Relaxed structures from a DFT study of N on S's site in free-standing monolayer 1T-HfS2

They can include metastable forms and reference structures, such as a clean host or a free molecule. Learned potentials proposed many of the starting structures, and made any amorphous part.

A slab (Hf36NS71, charge -2, net moment 1 μB), relaxed in r2SCAN+rVV10:
108
Lattice="21.7999 0 0 -10.8999 18.8793 0 0 0 19" pbc="T T F"
S 1.881 1.012 7.978
S 19.912 1.013 7.981
S -0.004 4.275 7.982
S 5.473 1.045 8.087
S 9.088 1.049 8.137
S 12.71 1.05 8.137
S 16.322 1.046 8.099
S 3.625 4.193 8.062
S 7.274 4.199 8.111
S 10.899 4.195 8.143
S 14.523 4.199 8.121
S 18.169 4.195 8.072
S 5.451 7.35 8.114
S 9.085 7.344 8.126
S 12.712 7.344 8.139
S 16.342 7.349 8.121
S -1.828 7.368 8.101
S 1.821 7.368 8.089
S -3.637 10.494 8.138
S -0.005 10.497 8.14
S 3.632 10.495 8.127
S 7.262 10.491 8.136
S 10.899 10.486 8.125
S 14.534 10.49 8.142
S -5.447 13.631 8.136
S -1.818 13.636 8.141
S 1.812 13.638 8.146
S 5.443 13.632 8.126
S 9.077 13.63 8.113
S 12.718 13.627 8.109
S -7.251 16.764 8.087
S -3.628 16.779 8.135
S -0.001 16.783 8.141
S 3.623 16.782 8.139
S 7.247 16.765 8.088
S 10.899 16.79 8.061
Hf 3.614 0.011 9.497
Hf 18.18 0.006 9.504
Hf -0.003 0.186 9.502
Hf -1.658 3.055 9.51
Hf 1.654 3.057 9.504
Hf 5.397 3.154 9.503
Hf 16.4 3.151 9.515
Hf 3.611 6.249 9.505
Hf 18.189 6.248 9.516
Hf 0.002 6.28 9.505
Hf 9.111 15.776 9.504
Hf 12.683 15.775 9.502
Hf 7.258 0.008 9.567
Hf 10.899 0.004 9.585
Hf 14.541 0.007 9.576
Hf 9.068 3.147 9.574
Hf 12.727 3.146 9.58
Hf 7.254 6.291 9.553
Hf 10.896 6.292 9.576
Hf 14.543 6.288 9.564
Hf -5.444 9.431 9.58
Hf -1.819 9.43 9.578
Hf 1.821 9.433 9.571
Hf 5.441 9.432 9.57
Hf 9.077 9.443 9.57
Hf 12.715 9.444 9.575
Hf -7.275 12.599 9.573
Hf -3.637 12.586 9.585
Hf 0.002 12.582 9.582
Hf 3.637 12.585 9.58
Hf 7.27 12.599 9.569
Hf 10.895 12.598 9.551
Hf -5.462 15.737 9.567
Hf -1.82 15.735 9.581
Hf 1.821 15.734 9.581
Hf 5.458 15.733 9.57
N 0 2.098 10.211
S 3.575 2.098 10.933
S 18.225 2.096 10.94
S -1.786 5.194 10.941
S 1.788 5.193 10.934
S -9.113 17.881 10.932
S 9.114 17.881 10.933
S 7.236 2.109 10.984
S 10.898 2.104 11.02
S 14.563 2.11 10.993
S 5.426 5.231 10.975
S 9.073 5.247 11.006
S 12.723 5.248 11.017
S 16.373 5.231 10.98
S -3.63 8.359 10.993
S 0.002 8.368 10.992
S 3.63 8.358 10.984
S 7.263 8.383 11.011
S 10.899 8.392 11.011
S 14.533 8.384 11.016
S -5.457 11.536 11.019
S -1.818 11.531 11.018
S 1.819 11.531 11.022
S 5.457 11.534 11.008
S 9.088 11.545 11.01
S 12.709 11.545 11.005
S -7.292 14.704 10.983
S -3.642 14.688 11.019
S 0 14.684 11.018
S 3.641 14.686 11.021
S 7.293 14.703 10.983
S 10.899 14.712 10.973
S -5.471 17.843 10.978
S -1.824 17.836 11.019
S 1.822 17.835 11.017
S 5.471 17.84 10.99

A slab (Hf36NS71, charge +1, net moment 2 μB), relaxed in HSE06:
108
Lattice="21.8967 0 0 -10.9484 18.9631 0 0 0 19" pbc="T T F"
S 1.893 1.013 8
S 20.006 1.013 7.996
S 0.002 4.292 7.995
S 5.492 1.047 8.1
S 16.404 1.046 8.092
S 9.125 1.05 8.127
S 12.769 1.05 8.123
S 3.64 4.208 8.074
S 7.301 4.213 8.11
S 10.947 4.212 8.123
S 14.594 4.214 8.104
S 18.258 4.209 8.067
S -1.828 7.395 8.094
S 1.83 7.395 8.096
S 5.475 7.379 8.11
S 9.124 7.377 8.12
S 12.771 7.378 8.118
S 16.422 7.38 8.107
S -3.649 10.541 8.129
S 0 10.541 8.131
S 3.649 10.54 8.128
S 7.296 10.538 8.129
S 10.948 10.536 8.124
S 14.6 10.539 8.13
S -5.471 13.695 8.134
S -1.825 13.696 8.139
S 1.824 13.695 8.137
S 5.471 13.693 8.129
S 9.122 13.693 8.115
S 12.776 13.694 8.117
S -7.284 16.842 8.104
S 7.286 16.841 8.097
S -3.646 16.853 8.135
S -0.001 16.855 8.136
S 3.645 16.852 8.129
S 10.95 16.866 8.078
Hf 3.631 0.011 9.518
Hf 18.266 0.011 9.511
Hf 0 0.192 9.521
Hf -1.659 3.065 9.515
Hf 1.659 3.066 9.519
Hf 5.418 3.163 9.51
Hf 16.479 3.163 9.501
Hf 0 6.3 9.51
Hf 3.624 6.272 9.508
Hf 7.284 6.313 9.54
Hf 14.613 6.313 9.536
Hf 18.273 6.271 9.503
Hf 10.948 12.659 9.547
Hf 9.154 15.85 9.513
Hf 12.742 15.85 9.516
Hf 7.288 0.009 9.566
Hf 10.948 0.005 9.567
Hf 14.609 0.009 9.558
Hf 9.109 3.16 9.557
Hf 12.787 3.16 9.553
Hf 10.948 6.317 9.551
Hf -5.466 9.47 9.559
Hf -1.826 9.468 9.563
Hf 1.826 9.468 9.564
Hf 5.466 9.47 9.561
Hf 9.12 9.484 9.556
Hf 12.777 9.484 9.555
Hf -3.654 12.64 9.573
Hf 0 12.637 9.571
Hf 3.654 12.64 9.57
Hf -7.306 12.655 9.566
Hf 7.306 12.655 9.563
Hf -5.487 15.808 9.571
Hf -1.829 15.805 9.573
Hf 1.829 15.805 9.569
Hf 5.487 15.808 9.564
N -0.001 2.108 10.207
S 3.598 2.109 10.941
S 18.297 2.108 10.934
S -1.8 5.224 10.935
S 1.799 5.225 10.938
S -9.15 17.955 10.944
S 9.147 17.955 10.94
S 7.277 2.121 10.976
S 10.95 2.115 10.99
S 14.622 2.12 10.969
S 5.455 5.258 10.966
S 9.117 5.271 10.985
S 12.781 5.27 10.982
S 16.441 5.256 10.96
S -3.648 8.4 10.973
S 0 8.412 10.977
S 3.647 8.402 10.976
S 7.298 8.419 10.988
S 10.949 8.426 10.989
S 14.599 8.418 10.986
S -5.479 11.583 10.997
S -1.826 11.583 11.001
S 1.827 11.584 11.001
S 5.479 11.585 10.996
S 9.129 11.592 10.991
S 12.766 11.592 10.992
S -3.653 14.749 11.005
S 0.001 14.75 11.004
S -7.321 14.763 10.983
S 3.654 14.75 11
S 7.32 14.764 10.978
S 10.947 14.771 10.972
S -5.487 17.919 10.984
S -1.826 17.915 11.001
S 1.829 17.916 10.997
S 5.487 17.919 10.976

A slab (Hf36NS71, charge +1), relaxed in HSE06:
108
Lattice="21.8967 0 0 -10.9484 18.9631 0 0 0 19" pbc="T T F"
S 19.975 0.848 7.93
S 18.315 4.175 7.941
S 0.131 4.402 7.932
S 16.384 1.019 8.062
S 9.094 1.074 8.149
S 12.755 1.05 8.126
S 14.627 4.196 8.092
S 3.703 4.267 8.139
S -1.813 7.425 8.063
S 1.894 7.435 8.131
S 12.784 7.368 8.149
S 16.453 7.358 8.092
S -3.655 10.552 8.127
S 0.009 10.56 8.137
S -5.506 13.711 8.148
S -1.842 13.709 8.14
S 3.632 16.836 8.136
S 7.28 16.766 8.128
S 10.93 16.784 8.135
S -3.691 16.88 8.144
S -0.02 16.864 8.14
S 5.373 1.073 8.2
S 1.487 1.249 8.242
S 7.295 4.231 8.194
S 10.953 4.216 8.157
S 5.514 7.398 8.183
S 9.135 7.375 8.196
S 3.674 10.547 8.177
S 7.314 10.526 8.198
S 10.953 10.524 8.195
S 14.599 10.53 8.156
S 9.123 13.648 8.18
S 1.82 13.698 8.153
S 5.475 13.668 8.176
S 12.757 13.691 8.191
S -7.365 16.935 8.198
Hf -1.662 3.067 9.124
Hf 16.49 3.133 9.469
Hf -3.592 6.276 9.469
Hf 14.643 6.295 9.53
Hf -0.005 6.38 9.469
Hf 7.246 18.938 9.467
Hf 7.29 0.023 9.565
Hf 10.941 0.006 9.571
N 0.435 1.856 9.61
Hf 5.482 3.192 9.633
Hf 9.136 3.171 9.604
Hf 12.801 3.156 9.557
Hf 1.883 3.391 9.578
Hf 7.329 6.33 9.645
Hf 10.981 6.313 9.602
Hf 3.7 6.414 9.591
Hf -5.456 9.46 9.557
Hf -1.825 9.5 9.553
Hf 1.821 9.518 9.583
Hf 5.49 9.508 9.634
Hf 9.145 9.469 9.642
Hf 12.797 9.457 9.601
Hf -3.658 12.645 9.571
Hf 7.284 12.616 9.632
Hf 10.956 12.611 9.642
Hf 14.595 12.626 9.602
Hf -0.014 12.661 9.577
Hf 3.634 12.651 9.602
Hf 9.069 15.712 9.587
Hf -5.499 15.799 9.564
Hf -1.848 15.816 9.567
Hf 1.802 15.806 9.576
Hf 5.441 15.787 9.581
Hf 12.749 15.78 9.63
Hf 10.778 18.797 9.575
Hf 3.633 18.954 9.552
Hf 3.648 0.001 9.71
S 18.465 2.133 10.779
S -1.739 5.065 10.78
S 14.68 2.117 10.948
S 16.511 5.216 10.912
S -3.617 8.352 10.949
S 7.295 2.108 11.03
S 10.977 2.109 11.006
S 3.571 2.176 11.026
S 12.833 5.25 10.994
S 1.785 5.352 11.026
S -0.015 8.431 10.976
S 10.983 8.408 11.049
S 14.643 8.385 10.994
S -5.462 11.564 11.005
S -1.842 11.594 11.001
S 1.802 11.607 11.027
S 12.794 11.566 11.048
S 7.272 14.744 11.048
S -7.302 14.752 11.028
S -3.681 14.77 10.999
S -0.03 14.767 11.008
S 3.623 14.76 11.026
S -9.223 17.942 11.024
S -5.507 17.928 11.043
S -1.859 17.927 10.999
S 1.812 17.922 11
S 5.465 17.921 10.974
S 9.03 17.901 11.023
S 5.468 5.295 11.055
S 9.154 5.261 11.05
S 7.307 8.434 11.07
S 3.64 8.455 11.051
S 5.458 11.599 11.065
S 9.123 11.58 11.069
S 10.921 14.741 11.052

A slab (Hf36NS71, net moment 1 μB), relaxed in HSE06:
108
Lattice="21.8967 0 0 -10.9484 18.9631 0 0 0 19" pbc="T T F"
S 1.896 1.013 7.98
S 20 1.015 7.983
S -0.003 4.296 7.984
S 5.499 1.045 8.09
S 9.13 1.048 8.133
S 12.768 1.048 8.136
S 16.397 1.046 8.097
S 3.64 4.212 8.061
S 7.305 4.214 8.105
S 10.948 4.209 8.127
S 14.59 4.213 8.108
S 18.249 4.212 8.064
S -1.831 7.4 8.096
S 1.828 7.4 8.097
S 5.475 7.383 8.11
S 9.123 7.377 8.118
S 12.77 7.376 8.116
S 16.419 7.381 8.107
S -3.647 10.542 8.135
S 0 10.545 8.144
S 3.647 10.544 8.14
S 7.292 10.539 8.132
S 10.945 10.534 8.117
S 14.601 10.537 8.125
S -5.466 13.693 8.132
S 5.466 13.693 8.139
S 9.116 13.691 8.109
S 12.775 13.69 8.104
S -7.279 16.839 8.089
S 7.278 16.84 8.096
S -3.64 16.851 8.138
S 3.641 16.852 8.144
S 10.945 16.865 8.06
S -1.822 13.696 8.152
S 1.823 13.697 8.156
S 0.001 16.854 8.153
Hf 3.632 0.01 9.499
Hf 18.266 0.012 9.505
Hf 0.003 0.19 9.498
Hf -1.656 3.064 9.503
Hf 1.662 3.064 9.498
Hf 5.418 3.162 9.494
Hf 16.479 3.165 9.503
Hf -0.001 6.299 9.505
Hf 3.624 6.271 9.5
Hf 7.285 6.312 9.537
Hf 10.949 6.317 9.549
Hf 14.612 6.313 9.536
Hf 18.272 6.27 9.502
Hf 12.777 9.484 9.548
Hf 10.949 12.659 9.536
Hf 9.155 15.849 9.5
Hf 12.743 15.85 9.493
Hf 7.289 0.008 9.566
Hf 10.949 0.005 9.581
Hf 14.609 0.009 9.572
Hf 9.11 3.159 9.558
Hf 12.788 3.16 9.562
Hf -5.466 9.469 9.56
Hf -1.827 9.467 9.572
Hf 1.826 9.468 9.572
Hf 5.467 9.469 9.565
Hf 9.121 9.483 9.552
Hf -3.653 12.639 9.579
Hf 0 12.637 9.588
Hf 3.654 12.64 9.586
Hf -7.305 12.655 9.557
Hf 7.306 12.655 9.565
Hf -5.486 15.807 9.565
Hf -1.829 15.805 9.584
Hf 1.83 15.805 9.589
Hf 5.487 15.809 9.572
N 0.002 2.106 10.19
S 3.597 2.107 10.923
S 18.303 2.108 10.928
S -1.798 5.219 10.928
S 1.798 5.216 10.927
S -9.149 17.954 10.923
S 9.155 17.958 10.927
S 7.272 2.121 10.971
S 10.948 2.117 10.998
S 14.625 2.122 10.977
S 5.455 5.253 10.957
S 9.117 5.271 10.983
S 12.781 5.273 10.984
S 16.442 5.257 10.96
S -3.649 8.398 10.976
S 0.001 8.405 10.981
S 3.649 8.394 10.978
S 7.302 8.417 10.986
S 10.951 8.427 10.984
S 14.597 8.419 10.983
S -5.483 11.584 10.996
S -1.828 11.58 11.012
S 1.829 11.579 11.014
S 5.485 11.582 11.003
S 9.135 11.592 10.986
S 12.767 11.593 10.982
S -3.657 14.749 11.009
S 0.001 14.749 11.02
S -7.324 14.765 10.97
S 3.66 14.75 11.014
S 7.329 14.766 10.977
S 10.952 14.773 10.956
S -5.491 17.919 10.974
S -1.829 17.916 11.009
S 1.83 17.917 11.013
S 5.496 17.92 10.981

A slab (Hf36NS71, charge +1), relaxed in rev-vdW-DF2:
108
Lattice="21.7761 0 0 -10.888 18.8586 0 0 0 19" pbc="T T F"
S 19.856 0.843 7.911
S 18.223 4.147 7.935
S 0.124 4.385 7.912
S 16.288 1.016 8.043
S -1.809 7.388 8.045
S 12.682 1.046 8.106
S 9.039 1.072 8.128
S 3.689 4.25 8.119
S 10.891 4.195 8.14
S 14.547 4.174 8.076
S 12.712 7.329 8.133
S 16.362 7.317 8.077
S 1.887 7.401 8.112
S -3.638 10.496 8.108
S 0.007 10.503 8.118
S 14.516 10.472 8.14
S -5.482 13.638 8.129
S -1.835 13.635 8.118
S 1.808 13.624 8.132
S 3.61 16.744 8.116
S 7.237 16.667 8.11
S 10.867 16.682 8.118
S -3.675 16.789 8.122
S -0.023 16.773 8.118
S 5.334 1.07 8.185
S 1.5 1.23 8.236
S 7.252 4.211 8.178
S 9.083 7.336 8.182
S 5.487 7.361 8.166
S 3.654 10.491 8.161
S 7.274 10.468 8.183
S 10.891 10.467 8.182
S 5.444 13.591 8.16
S 9.071 13.57 8.165
S 12.682 13.615 8.178
S -7.333 16.847 8.185
Hf -1.637 3.041 9.152
Hf 16.403 3.116 9.471
Hf -3.57 6.239 9.472
Hf -0.005 6.346 9.459
Hf 14.565 6.259 9.53
Hf 7.204 18.833 9.457
Hf 7.248 0.026 9.559
Hf 10.881 0.008 9.565
N 0.409 1.859 9.615
Hf 12.729 3.139 9.555
Hf 5.45 3.178 9.638
Hf 9.083 3.156 9.603
Hf 1.879 3.387 9.574
Hf 7.29 6.296 9.649
Hf 10.922 6.278 9.603
Hf 3.682 6.389 9.591
Hf -5.427 9.408 9.556
Hf -1.817 9.446 9.553
Hf 9.095 9.417 9.646
Hf 12.727 9.404 9.603
Hf 1.807 9.471 9.581
Hf 5.459 9.459 9.636
Hf 7.24 12.545 9.635
Hf 10.895 12.54 9.648
Hf -3.64 12.575 9.566
Hf -0.018 12.593 9.572
Hf 3.609 12.584 9.6
Hf 14.512 12.557 9.603
Hf 9.011 15.619 9.59
Hf -5.472 15.712 9.559
Hf -1.842 15.731 9.561
Hf 1.787 15.721 9.571
Hf 5.404 15.702 9.58
Hf 12.675 15.693 9.638
Hf 10.709 18.68 9.573
Hf 3.613 18.852 9.551
Hf 3.627 0.001 9.718
S 18.358 2.118 10.803
S -1.729 5.044 10.804
S 16.417 5.189 10.932
S 7.255 2.096 11.046
S 10.915 2.097 11.019
S 14.597 2.106 10.964
S 3.546 2.174 11.043
S 12.761 5.221 11.011
S 1.773 5.333 11.04
S -3.599 8.307 10.965
S 14.561 8.339 11.011
S -0.016 8.387 10.989
S -5.432 11.5 11.02
S -1.835 11.534 11.014
S 1.788 11.548 11.041
S -7.261 14.671 11.046
S -3.663 14.691 11.01
S -0.034 14.688 11.019
S 3.596 14.68 11.04
S -9.183 17.844 11.043
S -1.852 17.829 11.009
S 1.796 17.824 11.013
S 5.431 17.822 10.987
S 8.971 17.8 11.039
S 9.103 5.232 11.068
S 5.436 5.271 11.073
S 3.616 8.413 11.068
S 7.264 8.39 11.089
S 10.922 8.362 11.068
S 5.423 11.537 11.083
S 9.069 11.516 11.088
S 12.723 11.502 11.068
S 7.225 14.664 11.067
S 10.855 14.659 11.072
S -5.474 17.829 11.06

A slab (Hf36NS71, net moment 1 μB), relaxed in rev-vdW-DF2:
108
Lattice="21.7761 0 0 -10.888 18.8586 0 0 0 19" pbc="T T F"
S 1.878 1.011 7.977
S 19.899 1.011 7.975
S 3.618 4.183 8.044
S 18.158 4.184 8.042
S 0 4.263 7.976
S 10.889 16.777 8.043
S 5.467 1.038 8.074
S 9.078 1.042 8.112
S 12.698 1.042 8.111
S 16.309 1.039 8.072
S 7.265 4.189 8.084
S 10.888 4.185 8.103
S 14.511 4.19 8.083
S 5.446 7.339 8.082
S 9.075 7.334 8.092
S 12.702 7.334 8.093
S 16.33 7.34 8.083
S -1.818 7.358 8.072
S 1.818 7.358 8.072
S -3.627 10.484 8.111
S 0 10.485 8.117
S 3.626 10.484 8.109
S 7.254 10.479 8.101
S 10.888 10.476 8.092
S 14.522 10.48 8.103
S -5.436 13.619 8.112
S -1.813 13.621 8.127
S 1.812 13.621 8.126
S 5.436 13.619 8.109
S 9.07 13.615 8.082
S 12.707 13.615 8.083
S -7.239 16.748 8.074
S 7.24 16.748 8.071
S -3.622 16.759 8.119
S -0.001 16.761 8.127
S 3.622 16.759 8.117
Hf 3.611 0.011 9.5
Hf 18.166 0.011 9.497
Hf 0.001 0.18 9.518
Hf -1.658 3.053 9.518
Hf 1.659 3.053 9.518
Hf 5.39 3.146 9.493
Hf 16.386 3.146 9.491
Hf 3.605 6.238 9.492
Hf 18.171 6.238 9.491
Hf 0 6.264 9.497
Hf 7.245 6.278 9.529
Hf 10.888 6.282 9.541
Hf 14.531 6.278 9.529
Hf 9.07 9.431 9.54
Hf 12.706 9.431 9.541
Hf 7.265 12.585 9.55
Hf 10.888 12.588 9.528
Hf 9.103 15.76 9.491
Hf 12.673 15.76 9.493
Hf 7.248 0.008 9.566
Hf 10.888 0.005 9.573
Hf 14.528 0.008 9.563
Hf 9.059 3.142 9.553
Hf 12.717 3.142 9.553
Hf -5.436 9.417 9.552
Hf -1.817 9.416 9.563
Hf 1.816 9.416 9.563
Hf 5.436 9.418 9.55
Hf -7.265 12.585 9.553
Hf -3.634 12.57 9.572
Hf 0 12.567 9.576
Hf 3.634 12.57 9.57
Hf -5.456 15.72 9.566
Hf -1.819 15.718 9.577
Hf 1.819 15.718 9.576
Hf 5.456 15.72 9.562
N 0 2.095 10.231
S 3.583 2.097 10.945
S 18.193 2.096 10.943
S -1.792 5.198 10.943
S 1.793 5.198 10.944
S -9.098 17.85 10.945
S 9.097 17.85 10.943
S 7.233 2.112 10.985
S 10.888 2.106 11.007
S 14.543 2.111 10.983
S 5.424 5.228 10.967
S 9.066 5.244 10.992
S 12.71 5.244 10.992
S 16.352 5.227 10.966
S -3.631 8.351 10.983
S 0 8.36 10.988
S 3.631 8.352 10.982
S 7.26 8.373 10.991
S 10.888 8.382 10.991
S 14.516 8.372 10.992
S -5.453 11.519 11.006
S -1.818 11.517 11.019
S 1.819 11.517 11.017
S 5.453 11.519 11.004
S 9.081 11.528 10.99
S 12.694 11.528 10.992
S -7.286 14.681 10.984
S -3.637 14.668 11.02
S 0.001 14.667 11.025
S 3.638 14.668 11.017
S 7.285 14.681 10.982
S 10.887 14.69 10.966
S -5.463 17.822 10.991
S -1.819 17.817 11.02
S 1.82 17.817 11.018
S 5.463 17.821 10.988

A slab (Hf36NS71, charge -1), relaxed in rev-vdW-DF2:
108
Lattice="21.7761 0 0 -10.888 18.8586 0 0 0 19" pbc="T T F"
S 1.877 1.011 7.977
S 19.899 1.01 7.975
S 3.618 4.184 8.041
S 18.16 4.183 8.038
S 0.001 4.263 7.973
S 10.888 16.775 8.044
S 5.467 1.037 8.075
S 9.078 1.04 8.114
S 12.697 1.04 8.112
S 16.308 1.037 8.072
S 7.265 4.19 8.083
S 10.888 4.185 8.102
S 14.51 4.189 8.08
S 5.446 7.341 8.082
S 9.074 7.335 8.091
S 12.701 7.335 8.09
S 16.329 7.341 8.08
S -1.818 7.36 8.069
S 1.819 7.36 8.07
S -3.627 10.486 8.111
S 0 10.487 8.118
S 3.627 10.486 8.112
S 7.253 10.481 8.104
S 10.887 10.477 8.093
S 14.522 10.482 8.103
S -5.436 13.621 8.115
S -1.813 13.622 8.13
S 1.813 13.622 8.13
S 5.436 13.62 8.115
S 9.069 13.615 8.085
S 12.707 13.615 8.085
S -7.238 16.748 8.077
S 7.238 16.747 8.075
S -3.622 16.759 8.123
S 0 16.761 8.131
S 3.622 16.758 8.122
Hf 3.609 0.011 9.499
Hf 18.166 0.012 9.498
Hf 0 0.184 9.518
Hf -1.66 3.055 9.516
Hf 1.657 3.055 9.517
Hf 5.388 3.146 9.489
Hf 16.384 3.147 9.486
Hf 3.607 6.238 9.489
Hf 18.17 6.238 9.485
Hf 0.001 6.267 9.493
Hf 7.245 6.278 9.528
Hf 10.888 6.282 9.539
Hf 14.531 6.279 9.526
Hf -5.437 9.419 9.55
Hf 9.07 9.432 9.541
Hf 12.706 9.432 9.539
Hf 10.888 12.589 9.531
Hf 9.104 15.762 9.492
Hf 12.671 15.762 9.492
Hf 7.248 0.008 9.569
Hf 10.888 0.005 9.574
Hf 14.528 0.008 9.566
Hf 9.058 3.142 9.551
Hf 12.715 3.142 9.551
Hf -1.817 9.417 9.562
Hf 1.817 9.417 9.563
Hf 5.436 9.419 9.553
Hf -7.265 12.587 9.554
Hf -3.634 12.571 9.574
Hf 0 12.568 9.577
Hf 3.634 12.57 9.574
Hf 7.265 12.586 9.555
Hf -5.457 15.721 9.57
Hf -1.82 15.718 9.58
Hf 1.819 15.718 9.579
Hf 5.457 15.721 9.568
N -0.001 2.097 10.232
S 3.582 2.099 10.944
S 18.194 2.098 10.941
S -1.793 5.198 10.939
S 1.792 5.198 10.941
S -9.099 17.852 10.945
S 9.098 17.852 10.944
S 7.232 2.114 10.984
S 10.888 2.107 11.006
S 14.545 2.114 10.981
S 5.423 5.227 10.964
S 9.066 5.245 10.99
S 12.71 5.245 10.989
S 16.352 5.227 10.961
S -3.631 8.35 10.979
S 3.63 8.35 10.981
S -0.001 8.358 10.986
S 7.26 8.372 10.991
S 10.888 8.381 10.989
S 14.517 8.372 10.988
S -5.453 11.518 11.006
S -1.818 11.516 11.019
S 1.818 11.516 11.019
S 5.453 11.519 11.007
S 9.082 11.528 10.993
S 12.694 11.527 10.992
S -7.287 14.682 10.986
S -3.637 14.668 11.023
S 0 14.667 11.027
S 3.637 14.668 11.022
S 7.287 14.682 10.986
S 10.888 14.692 10.967
S -5.464 17.823 10.992
S -1.819 17.818 11.022
S 1.82 17.818 11.021
S 5.464 17.824 10.99
